Relaxed surfaces of GaHgS2Cl (I-42d)

Miller indices refer to the conventional cell with roughly a = 5.2 Å, c = 34.8 Å. A slab's termination, or an adsorbate's site, needn't be the most stable one. Unless it was free, the lattice is the bulk crystal's, which may come from another functional.

A (001) slab (4 Cl, 4 Ga, 4 Hg and 8 S atoms), relaxed in r2SCAN+rVV10:
20
Lattice="5.2442 0 0 0 5.2442 0 0 0 31.4383" pbc="T T F"
Cl 3.607 0.49 6.805
Hg 5.137 0.719 8.504
S 1.498 1.535 10.042
S 3.899 3.866 9.994
Ga 2.65 5.186 11.342
Ga 5.228 2.697 11.4
S 4.086 1.163 12.689
S 1.168 4.13 12.745
Hg 2.637 2.616 14.103
Cl 1.311 1.169 15.719
Cl 3.933 4.1 15.719
Hg 5.23 2.616 17.335
S 3.78 1.163 18.749
S 1.454 4.13 18.694
Ga 2.639 2.697 20.039
Ga 5.216 5.186 20.097
S 1.124 1.535 21.396
S 3.967 3.866 21.444
Hg 2.73 0.719 22.934
Cl 4.259 0.49 24.634

A (105) slab (24 Cl, 24 Ga, 24 Hg and 48 S atoms), relaxed in r2SCAN+rVV10 with the first 46 atoms held:
120
Lattice="10.4885 0 0 -2.6221 21.7053 0 0 0 26.6784" pbc="T T F"
Cl 1.153 0.045 11.249
Cl 6.397 0.045 11.249
Hg 2.622 2.124 11.18
Hg 7.866 2.124 11.18
Hg 0 19.671 11.319
Hg 5.244 19.671 11.319
S -1.482 17.689 11.677
S 3.762 17.689 11.677
Ga 0 15.928 11.772
Ga 5.244 15.928 11.772
S -1.14 13.959 12.139
S 4.105 13.959 12.139
Cl 3.933 10.201 12.169
Cl 9.177 10.201 12.169
Hg 0 8.026 12.364
Hg 5.244 8.026 12.364
S 3.762 6.045 12.722
S 9.006 6.045 12.722
Ga 0 4.283 12.817
Ga 5.244 4.283 12.817
S 4.104 2.314 13.185
S 9.348 2.314 13.185
Cl 1.469 20.166 13.339
Cl 6.713 20.166 13.339
S 1.482 16.313 13.494
S 6.726 16.313 13.494
Ga 2.622 14.344 13.862
Ga 7.866 14.344 13.862
S 1.14 12.582 13.957
S 6.384 12.582 13.957
Hg 2.622 10.601 14.315
Hg 7.866 10.601 14.315
S 1.483 4.668 14.539
S 6.727 4.668 14.539
Cl 1.311 8.426 14.51
Cl 6.555 8.426 14.51
Ga 2.622 2.699 14.906
Ga 7.866 2.699 14.906
S 1.14 0.938 15.001
S 6.384 0.938 15.001
Cl -1.469 18.582 15.429
Cl 3.775 18.582 15.429
Hg 0 20.661 15.36
Hg 5.244 20.661 15.36
Hg 0 16.503 15.498
Hg 5.244 16.503 15.498
S 4.623 20.505 6.447
S -1.231 20.71 6.791
Cl 1.683 3.51 7.152
Hg 1.959 1.206 7.346
Hg 8.421 0.338 7.696
S -0.939 9.045 7.741
S 4.276 9.064 7.785
S 3.791 17.084 7.822
S -1.31 17.24 7.852
Ga 5.008 18.879 7.859
Cl -1.146 13.052 8.029
Cl 4.089 13.069 8.033
Ga -0.289 19.19 8.013
S 3.897 5.501 8.877
S 9.098 5.491 8.861
Cl 9.441 1.968 9.004
Ga -0.275 7.366 8.957
Ga 4.968 7.396 9.001
Hg 0.084 10.707 8.998
Hg 5.302 10.738 9.021
Cl 3.999 1.453 9.184
S 6.692 19.441 9.284
S 1.54 19.555 9.303
Ga 2.581 17.509 9.672
Ga 7.896 17.465 9.661
S 1.103 15.757 9.773
S 6.37 15.758 9.758
Hg 2.869 14.008 9.917
Hg 8.12 13.992 9.907
S 1.489 7.8 10.335
S 6.757 7.83 10.354
Cl 1.377 11.843 10.599
Cl 6.62 11.856 10.616
Ga 2.633 5.789 10.696
Ga 7.874 5.808 10.707
S 1.095 4.082 10.826
S 6.348 4.084 10.802
S -1.519 14.543 15.877
S 3.718 14.544 15.852
Ga 0.007 12.819 15.972
Ga 5.255 12.837 15.983
Cl 3.994 6.787 16.079
Cl 9.244 6.769 16.062
S -1.109 10.797 16.324
S 4.111 10.826 16.344
Hg 0.254 4.619 16.767
Hg 5.491 4.636 16.765
S 3.745 2.868 16.921
S 8.972 2.871 16.904
Ga -0.041 1.118 17.006
Ga 5.274 1.162 17.018
S 6.784 20.777 17.375
S 1.448 20.892 17.394
Cl 6.622 17.173 17.494
Hg 2.696 7.918 17.682
Hg 7.934 7.891 17.658
Ga 7.591 11.23 17.679
Ga 2.346 11.261 17.72
Cl 1.574 16.659 17.674
S 1.232 13.137 17.817
S 6.519 13.125 17.802
Cl 1.463 5.578 18.647
Cl 6.722 5.555 18.65
Ga 4.955 21.143 18.665
S 6.558 1.388 18.826
Ga -0.236 21.453 18.82
S 1.168 1.542 18.857
S 1.678 9.585 18.937
S 6.905 9.561 18.896
Hg 0.555 18.289 18.982
Hg 4.582 17.421 19.331
Cl 4.305 15.117 19.526
S 4.012 19.622 19.886
S -0.621 19.827 20.232

A (107) slab (24 Cl, 24 Ga, 24 Hg and 48 S atoms), relaxed in r2SCAN+rVV10 with the first 42 atoms held:
120
Lattice="5.2442 0 0 0 50.4433 0 0 0 24.9303" pbc="T T F"
Cl 1.469 19.808 10.667
Cl 4.091 45.03 10.667
Ga 0 0.415 11.116
Ga 2.622 25.636 11.116
S 1.482 23.634 11.153
S 4.104 48.855 11.153
S 3.762 2.168 11.314
Hg 0 4.181 11.29
S 1.14 27.39 11.314
Hg 2.622 29.403 11.29
Cl 3.933 6.358 11.458
Cl 1.311 31.58 11.458
Ga 0 12.071 12.016
Ga 2.622 37.293 12.016
S 4.105 10.069 12.052
S 1.483 35.291 12.052
S 3.762 13.824 12.214
Hg 0 15.838 12.189
S 1.14 39.046 12.214
Hg 2.622 41.059 12.189
Cl 3.775 17.9 12.465
Cl 1.153 43.121 12.465
Hg 0 19.962 12.741
S 3.762 21.975 12.716
Hg 2.622 45.183 12.741
S 1.14 47.197 12.716
S 1.483 0.509 12.878
Ga 0 23.728 12.915
S 4.105 25.73 12.878
Ga 2.622 48.95 12.915
Cl 1.311 4.22 13.473
Cl 3.933 29.442 13.473
Hg 2.622 6.397 13.641
S 1.14 8.41 13.616
Hg 0 31.618 13.641
S 3.762 33.631 13.616
Ga 2.622 10.163 13.814
S 1.482 12.166 13.777
Ga 0 35.385 13.814
S 4.104 37.387 13.777
Cl 1.469 15.992 14.264
Cl 4.091 41.213 14.264
S 1.509 30.979 6.763
S 4.23 5.906 7.011
Cl 1.554 23.035 7.097
S 3.876 2.175 7.421
S 1.305 27.45 7.478
S 4.428 17.647 7.566
S 1.602 42.591 7.637
Hg 1.874 33.009 7.827
Ga 4.944 4.035 7.855
Cl 4.172 9.841 7.914
Ga 2.37 29.33 7.88
Cl 1.637 35.36 8.128
S 1.155 38.981 8.271
S 3.955 14.055 8.403
Cl 1.473 46.704 8.359
Hg 0.058 7.349 8.488
Ga 2.315 40.766 8.664
Ga 5.027 15.963 8.754
Hg 4.687 19.622 8.805
Hg 0.219 24.011 8.757
Hg 2.73 44.005 9.046
S 1.136 0.429 9.13
S 3.773 25.751 9.124
S 1.493 4.21 9.247
Ga 2.637 2.169 9.286
Ga 5.24 27.506 9.286
S 4.138 29.564 9.27
Cl 3.932 21.764 9.384
Cl 4.209 33.092 9.41
Hg 2.323 48.633 9.449
Hg 2.851 10.553 9.823
S 1.126 12.289 10.014
S 3.706 37.381 9.996
S 4.058 41.093 10.064
Cl 1.437 8.226 10.18
Ga 2.611 14.065 10.174
S 1.536 16.107 10.226
Hg 5.037 35.273 10.193
Ga 0.009 39.034 10.21
Ga 2.631 21.987 14.72
Hg 2.415 25.748 14.737
S 4.158 44.914 14.704
Cl 4.059 2.351 14.75
Ga 5.233 46.957 14.757
S 1.436 19.928 14.867
S 1.084 23.64 14.935
S 3.748 48.732 14.916
Hg 0.229 0.025 15.107
Hg 4.945 12.388 15.481
Cl 1.587 27.929 15.521
Cl 1.31 39.257 15.546
Ga 0.015 8.409 15.644
Ga 2.618 33.515 15.644
S 4.115 6.368 15.683
S 1.516 31.457 15.66
S 3.758 10.149 15.8
S 1.151 35.27 15.807
Hg 0.107 17.016 15.884
Hg 2.065 41.399 16.126
Hg 2.841 37.011 16.173
Ga 2.405 45.058 16.176
Ga 4.937 20.255 16.266
Hg 2.68 3.229 16.442
S 1.333 46.966 16.528
Cl 4.095 14.317 16.571
S 3.778 22.04 16.659
Cl 4.259 25.662 16.803
Cl 1.55 0.737 17.016
Ga 2.321 6.542 17.076
Hg 4.496 28.012 17.103
Ga 4.992 31.691 17.051
S 4.224 18.43 17.294
S 1.806 43.374 17.364
S 1.254 8.403 17.509
S 3.927 33.571 17.452
Cl 4.176 37.986 17.834
S 1.608 4.672 17.919
S 4.131 30.042 18.168

A (105) slab (24 Cl, 24 Ga, 24 Hg and 48 S atoms), relaxed in r2SCAN+rVV10 with the first 46 atoms held:
120
Lattice="5.2442 0 0 0 43.4105 0 0 0 26.6784" pbc="T T F"
Cl 1.153 0.045 11.249
Hg 2.622 2.124 11.18
Cl 3.775 21.75 11.249
Hg 0 23.829 11.18
Hg 0 19.671 11.319
Hg 2.622 41.376 11.319
S 3.762 17.689 11.677
S 1.14 39.395 11.677
Ga 0 15.928 11.772
Ga 2.622 37.633 11.772
S 4.105 13.959 12.139
S 1.483 35.664 12.139
Cl 3.933 10.201 12.169
Cl 1.311 31.906 12.169
Hg 0 8.026 12.364
Hg 2.622 29.731 12.364
S 3.762 6.045 12.722
S 1.14 27.75 12.722
Ga 0 4.283 12.817
Ga 2.622 25.988 12.817
S 4.104 2.314 13.185
S 1.482 24.02 13.185
Cl 1.469 20.166 13.339
Cl 4.091 41.871 13.339
S 1.482 16.313 13.494
S 4.104 38.018 13.494
Ga 2.622 14.344 13.862
Ga 0 36.049 13.862
S 1.14 12.582 13.957
S 3.762 34.287 13.957
Hg 2.622 10.601 14.315
Hg 0 32.306 14.315
S 1.483 4.668 14.539
Cl 1.311 8.426 14.51
S 4.105 26.373 14.539
Cl 3.933 30.131 14.51
Ga 2.622 2.699 14.906
Ga 0 24.404 14.906
S 1.14 0.938 15.001
S 3.762 22.643 15.001
Cl 3.775 18.582 15.429
Hg 0 20.661 15.36
Cl 1.153 40.287 15.429
Hg 2.622 42.367 15.36
Hg 0 16.503 15.498
Hg 2.622 38.208 15.498
S 4.031 20.655 6.703
S 1.707 42.282 6.713
Hg 4.328 22.867 7.405
Cl 4.067 25.164 7.38
S 1.762 30.676 7.664
Hg 3.024 0.372 7.85
S 4.269 9.099 7.794
S 1.171 38.74 7.809
S 3.961 17.225 7.9
Cl 1.28 34.66 7.904
Ga 2.331 40.558 7.94
Ga 4.961 19.204 7.987
Cl 4.171 13.086 8.074
S 3.872 5.525 8.86
S 1.244 27.156 8.872
Hg 2.741 32.35 8.927
Cl 4.256 1.976 8.994
Ga 4.961 7.42 8.979
Hg 0.073 10.762 9.041
Ga 2.365 29.02 8.957
Cl 1.307 23.087 9.177
S 1.521 19.586 9.323
S 4.09 41.109 9.253
Ga 2.608 17.573 9.633
Ga 5.236 39.08 9.7
S 1.118 15.795 9.769
S 3.747 37.386 9.783
Hg 2.862 14.083 9.867
Hg 0.347 35.564 9.932
S 1.5 7.823 10.342
S 4.118 29.503 10.342
Cl 1.445 11.848 10.609
Cl 3.867 33.584 10.574
Ga 2.635 5.816 10.707
Ga 0.006 27.483 10.699
S 1.109 4.092 10.792
S 3.713 25.779 10.84
S 1.09 36.259 15.838
S 3.731 14.535 15.886
Ga 0.013 12.811 15.972
Ga 2.629 34.554 15.98
Cl 4.067 6.779 16.069
Cl 1.245 28.453 16.104
S 4.122 10.804 16.336
S 1.496 32.534 16.337
Hg 2.969 26.474 16.746
Hg 0.24 4.544 16.811
S 3.741 2.831 16.909
S 1.125 24.651 16.895
Ga 5.23 1.053 17.046
Ga 2.614 22.957 16.979
S 1.468 20.929 17.426
S 4.143 42.451 17.355
Cl 3.929 38.951 17.501
Hg 2.695 7.865 17.637
Ga 2.339 11.207 17.699
Cl 1.634 16.651 17.684
Ga 4.987 33.017 17.722
S 1.249 13.101 17.818
Hg 0.119 29.687 17.751
S 3.866 34.882 17.807
Cl 1.549 5.54 18.604
Ga 4.953 21.48 18.739
Ga 2.339 42.833 18.691
S 1.338 1.402 18.778
Hg 0.402 18.255 18.829
Cl 3.902 27.378 18.775
S 1.647 9.528 18.884
S 3.793 23.297 18.87
S 4.384 31.361 19.014
Cl 1.445 36.873 19.298
Hg 1.706 39.171 19.273
S 4.33 19.756 19.965
S 1.409 41.382 19.976

A (001) slab (8 Cl, 8 Ga, 8 Hg and 16 S atoms), relaxed in r2SCAN+rVV10 with the first 22 atoms held:
40
Lattice="5.2442 0 0 0 5.2442 0 0 0 48.7366" pbc="T T F"
Cl 1.311 1.153 15.719
Cl 3.933 4.091 15.719
Hg 0 2.622 17.334
S 3.762 1.14 18.697
S 1.483 4.104 18.697
Ga 0 0 20.044
Ga 2.622 2.622 20.044
S 1.14 1.483 21.39
S 4.104 3.762 21.39
Hg 2.622 0 22.753
Cl 4.091 1.311 24.368
Cl 1.153 3.933 24.368
Hg 2.622 2.622 25.984
S 1.14 1.14 27.346
S 4.104 4.105 27.346
Ga 2.622 0 28.693
Ga 0 2.622 28.693
S 3.762 1.482 30.04
S 1.483 3.762 30.04
Hg 0 0 31.402
Cl 1.311 1.469 33.017
Cl 3.933 3.775 33.017
Cl 3.607 0.478 6.805
Hg 5.137 0.707 8.504
S 1.498 1.522 10.042
S 3.899 3.854 9.994
Ga 2.65 5.173 11.342
Ga 5.228 2.684 11.4
S 4.086 1.15 12.689
S 1.168 4.118 12.745
Hg 2.637 2.603 14.103
Hg 2.608 5.226 34.633
S 4.076 1.496 35.992
S 1.158 3.772 36.048
Ga 0.016 0.062 37.337
Ga 2.594 2.551 37.395
S 1.345 1.231 38.742
S 3.746 4.144 38.695
Hg 0.108 3.329 40.232
Cl 1.637 3.1 41.932
